Relaxed crystal structures

BaFe(PO4)2 (C2/m), relaxed in r2SCAN+U:
{"group": "C2/m", "cell": {"a": 8.013, "b": 5.238, "c": 7.75, "beta": 95.86}, "sites": [["Ba", "2c", 0, 0, 0.5], ["Fe", "2a", 0, 0, 0], ["P", "4i", 0.3753, 0, 0.2008], ["O", "4i", 0.2374, 0, 0.049], ["O", "4i", 0.3156, 0, 0.381], ["O", "8j", 0.4852, 0.2407, 0.1857]]}

FeRu(PO4)2 (C2/m), relaxed in r2SCAN+U:
{"group": "C2/m", "cell": {"a": 7.884, "b": 5.231, "c": 6.592, "beta": 91.67}, "sites": [["Fe", "2a", 0, 0, 0], ["Ru", "2c", 0, 0, 0.5], ["P", "4i", 0.3475, 0, 0.2648], ["O", "4i", 0.2451, 0, 0.0704], ["O", "4i", 0.2425, 0, 0.4587], ["O", "8j", 0.4622, 0.2445, 0.2722]]}

FeV2SbO8 (Immm), relaxed in r2SCAN+U:
{"group": "Immm", "cell": {"a": 6.438, "b": 6.406, "c": 6.077}, "sites": [["Fe", "2a", 0, 0, 0], ["Sb", "2c", 0.5, 0.5, 0], ["V", "4j", 0.5, 0, 0.2411], ["O", "4e", 0.3106, 0, 0], ["O", "4f", 0.1934, 0.5, 0], ["O", "8l", 0, 0.2036, 0.2531]]}

FeNbV2O8 (Immm), relaxed in r2SCAN+U:
{"group": "Immm", "cell": {"a": 6.478, "b": 6.446, "c": 6.026}, "sites": [["Fe", "2a", 0, 0, 0], ["Nb", "2c", 0.5, 0.5, 0], ["V", "4j", 0.5, 0, 0.2435], ["O", "4e", 0.3094, 0, 0], ["O", "4f", 0.1947, 0.5, 0], ["O", "8l", 0, 0.2051, 0.2544]]}

FeTaV2O8 (Cmmm), relaxed in r2SCAN+U:
{"group": "Cmmm", "cell": {"a": 6.473, "b": 6.43, "c": 6.042}, "sites": [["Fe", "2a", 0, 0, 0], ["Ta", "2d", 0, 0, 0.5], ["V", "4l", 0, 0.5, 0.2416], ["O", "4g", 0.3097, 0, 0], ["O", "4h", 0.3047, 0, 0.5], ["O", "8n", 0, 0.2052, 0.2554]]}

FeV2SbO8 (Imm2), relaxed in r2SCAN+U:
{"group": "Imm2", "cell": {"a": 6.461, "b": 6.38, "c": 6.079}, "sites": [["Fe", "2a", 0, 0, 0], ["V", "2a", 0, 0, 0.4923], ["Sb", "2b", 0, 0.5, 0.7419], ["V", "2b", 0, 0.5, 0.2515], ["O", "4c", 0.3055, 0, -0.0087], ["O", "4c", 0.2999, 0, 0.4932], ["O", "4d", 0, 0.1923, 0.7368], ["O", "4d", 0, 0.2051, 0.2521]]}

FeV2SbO8 (P1), relaxed in r2SCAN+U:
{"group": "P1", "cell": {"a": 4.529, "b": 4.993, "c": 5.497, "alpha": 90.07, "beta": 90.04, "gamma": 90.34}, "sites": [["Fe", "1a", 0, 0, 0], ["V", "1a", 0.5009, 0.014, 0.4901], ["V", "1a", 0.9953, 0.5174, 0.3245], ["Sb", "1a", 0.4905, 0.5016, 0.8232], ["O", "1a", 0.2185, 0.3419, 0.0613], ["O", "1a", 0.2212, 0.8305, 0.2911], ["O", "1a", 0.2598, 0.3296, 0.5459], ["O", "1a", 0.2722, 0.8323, 0.773], ["O", "1a", 0.7126, 0.1697, 0.7804], ["O", "1a", 0.7283, 0.666, 0.5377], ["O", "1a", 0.7558, 0.1671, 0.2996], ["O", "1a", 0.7642, 0.6667, 0.0533]]}
